Relaxed surfaces of CdZn2Te3 (Cc)

Miller indices refer to the conventional cell with roughly a = 7.7 Å, b = 13.4 Å, c = 7.7 Å, beta = 109.3°. A slab's termination, or an adsorbate's site, needn't be the most stable one. Unless it was free, the lattice is the bulk crystal's, which may come from another functional.

A (33-1) slab (10 Cd, 30 Te and 20 Zn atoms), relaxed in r2SCAN+rVV10 with the first 12 atoms held:
60
Lattice="7.6321 0 0 -0.0642 21.5229 0 0 0 23.4073" pbc="T T F"
Te 5.977 4.561 11.589
Te 0.871 8.014 11.616
Zn 0.983 0.04 11.716
Zn 3.512 3.627 11.714
Zn 5.999 7.209 11.687
Cd 0.918 10.815 11.697
Te 3.619 11.601 11.739
Cd 3.513 14.402 11.732
Te 6.171 15.323 11.719
Zn 6.064 17.971 11.743
Te 3.45 0.987 11.797
Te 0.889 18.923 11.818
Te 3.488 0.711 6.978
Te 0.854 18.869 7.02
Te 6.319 4.307 7.101
Te 1.223 8.132 7.167
Te 3.596 11.631 7.23
Te 6.076 15.21 7.2
Cd 3.842 3.313 7.819
Zn 1.189 21.294 7.836
Cd 6.456 6.953 7.856
Zn 1.341 10.595 7.918
Zn 3.851 14.107 7.898
Zn 6.356 17.689 7.858
Cd 4.738 0.08 9.416
Zn 7.325 3.671 9.436
Zn 2.196 7.249 9.436
Te 7.207 11.744 9.411
Zn 7.216 14.396 9.42
Te 2.102 15.204 9.431
Cd 2.089 18.018 9.394
Zn 4.72 10.801 9.451
Te 7.416 1.002 9.565
Te 2.178 4.589 9.627
Te 4.684 8.156 9.606
Te 4.8 18.79 9.579
Te 7.245 0.889 13.802
Te 4.636 18.929 13.78
Te 2.348 4.472 13.924
Te 4.878 8.171 13.876
Zn 4.733 0.067 13.96
Cd 7.256 3.702 13.987
Cd 2.196 7.286 14.03
Zn 4.776 10.817 14
Te 7.24 11.78 13.977
Zn 7.243 14.434 14.01
Te 2.109 15.352 13.986
Zn 2.148 18.022 14.026
Zn 1.262 10.571 15.539
Zn 3.777 14.084 15.494
Zn 4.006 3.407 15.585
Zn 6.423 7.036 15.597
Cd 6.349 17.719 15.579
Cd 1.352 21.341 15.597
Te 3.536 11.605 16.173
Te 3.849 0.93 16.278
Te 6.033 15.061 16.25
Te 6.136 4.603 16.402
Te 0.968 8.161 16.397
Te 1.171 18.701 16.364

A (101) slab (10 Cd, 30 Te and 20 Zn atoms), relaxed in r2SCAN+rVV10 with the first 12 atoms held:
60
Lattice="12.396 0 0 0 13.2297 0 0 0 23.4003" pbc="T T F"
Te 7.793 7.696 11.597
Te 1.595 12.148 11.597
Zn 3.086 1.1 11.699
Cd 9.276 1.138 11.689
Te 1.457 3.177 11.709
Te 7.655 3.438 11.709
Cd 3.078 5.477 11.689
Zn 9.284 5.515 11.699
Zn 9.286 9.866 11.704
Zn 3.088 9.978 11.704
Te 1.557 7.841 11.804
Te 7.755 12.004 11.804
Te 1.546 7.695 6.999
Te 7.744 12.15 6.999
Te 7.561 7.893 7.138
Te 1.363 11.952 7.138
Te 7.532 3.147 7.16
Te 1.334 3.468 7.16
Cd 2.594 1.1 7.809
Zn 8.894 1.065 7.84
Cd 8.792 5.514 7.809
Zn 2.696 5.55 7.84
Zn 2.661 9.843 7.863
Zn 8.859 10.002 7.863
Te 10.943 1.085 9.41
Zn 0.045 3.282 9.435
Zn 6.243 3.333 9.435
Te 4.745 5.53 9.41
Cd 0.071 7.735 9.387
Zn 6.243 7.733 9.403
Zn 0.045 12.112 9.403
Cd 6.269 12.109 9.387
Te 4.685 1.204 9.609
Te 10.883 5.411 9.609
Te 4.608 9.823 9.553
Te 10.806 10.022 9.553
Te 4.718 1.087 13.781
Te 10.916 5.528 13.781
Te 10.796 9.807 13.865
Te 4.598 10.038 13.865
Te 10.888 1.194 14.002
Zn 6.225 3.258 13.972
Zn 0.027 3.357 13.972
Te 4.69 5.421 14.002
Zn 0.022 7.708 13.977
Cd 6.278 7.764 14.017
Cd 0.08 12.08 14.017
Zn 6.22 12.137 13.977
Zn 8.815 1.076 15.522
Zn 2.617 5.539 15.522
Zn 2.644 9.902 15.545
Zn 8.842 9.943 15.545
Cd 2.65 1.099 15.624
Cd 8.848 5.516 15.624
Te 1.421 7.721 16.196
Te 7.619 12.124 16.196
Te 7.516 3.172 16.251
Te 1.318 3.443 16.251
Te 7.655 7.86 16.469
Te 1.457 11.984 16.469

A (22-1) slab (16 Cd, 48 Te and 32 Zn atoms), relaxed in r2SCAN+rVV10 with the first 36 atoms held:
96
Lattice="7.6321 0 0 -2.6176 29.055 0 0 0 27.4852" pbc="T T F"
Te 3.619 12.887 11.48
Te 2.31 27.414 11.48
Cd 0.918 12.103 11.557
Cd -0.391 26.63 11.557
Te 0.871 9.321 11.901
Te -0.438 23.849 11.901
Zn 5.999 8.537 12.093
Zn 4.69 23.064 12.093
Te 5.977 5.905 12.397
Te 4.668 20.433 12.397
Zn 3.512 5.001 12.662
Zn 2.203 19.528 12.662
Te 3.45 2.404 13.144
Te 2.141 16.931 13.144
Zn 0.983 1.455 13.207
Zn -0.326 15.983 13.207
Te -0.355 13.389 13.708
Te -1.664 27.916 13.708
Zn 4.819 12.436 13.777
Zn 3.51 26.963 13.777
Te 4.926 9.815 14.155
Te 3.617 24.343 14.155
Cd 2.268 8.907 14.307
Cd 0.959 23.434 14.307
Te 2.374 6.139 14.739
Te 1.065 20.667 14.739
Cd -0.327 5.356 14.816
Cd -1.635 19.883 14.816
Te 7.259 2.574 15.16
Te 5.95 17.102 15.16
Zn 4.754 1.79 15.352
Zn 3.445 16.317 15.352
Te 3.424 13.685 15.656
Te 2.115 28.213 15.656
Zn 0.958 12.781 15.921
Zn -0.35 27.308 15.921
Te 2.265 26.917 7.023
Te 1.287 8.965 7.467
Te -0.114 23.287 7.506
Zn 0.164 25.854 7.836
Te 6.308 4.977 8.031
Te 5.007 19.532 8.01
Cd 6.693 7.707 8.253
Te 3.565 1.497 8.392
Te 2.183 15.975 8.443
Cd 5.121 22.281 8.376
Cd 3.812 4.191 8.91
Cd 2.544 18.673 8.883
Te -0.223 12.637 9.018
Te -1.729 27.192 9.147
Zn 3.333 26.358 9.225
Zn 1.378 0.677 9.385
Zn -0.031 15.155 9.465
Zn 2.152 8.335 9.735
Zn 0.906 22.799 9.838
Te 4.748 9.09 9.866
Zn 5.28 11.61 9.936
Te 3.373 23.739 9.943
Zn -0.27 4.696 10.382
Zn -1.609 19.255 10.389
Te 2.17 5.719 10.522
Te 0.87 20.187 10.487
Cd 4.745 1.094 10.897
Te 7.439 2.067 10.942
Cd 3.441 15.653 10.915
Te 6.103 16.634 10.969
Te -0.447 24.688 16.402
Zn 5.969 9.338 16.534
Te 0.874 10.185 16.451
Zn 4.665 23.811 16.531
Te 4.682 21.169 16.929
Zn 3.502 5.739 17.045
Te 6.007 6.663 16.959
Zn 2.201 20.253 17.076
Te 3.45 3.055 17.298
Te 2.336 17.583 17.398
Cd 0.759 1.826 17.617
Cd -0.389 16.794 17.609
Cd 3.82 27.221 17.597
Te -0.395 13.932 17.906
Zn 2.56 9.177 18.115
Cd 4.463 12.902 18.148
Zn 1.229 23.692 18.075
Te -1.336 28.262 18.215
Zn 0.115 5.763 18.62
Zn -1.266 20.282 18.642
Te 4.816 10.233 18.727
Te 3.49 24.724 18.701
Zn 5.371 3.181 18.805
Te 1.008 21.346 19.143
Te 2.367 6.828 19.161
Zn 3.986 16.839 19.221
Zn 1.535 14.214 19.383
Te -0.093 3.472 19.875
Te -1.492 18.017 19.889
Te 3.714 14.526 20.437
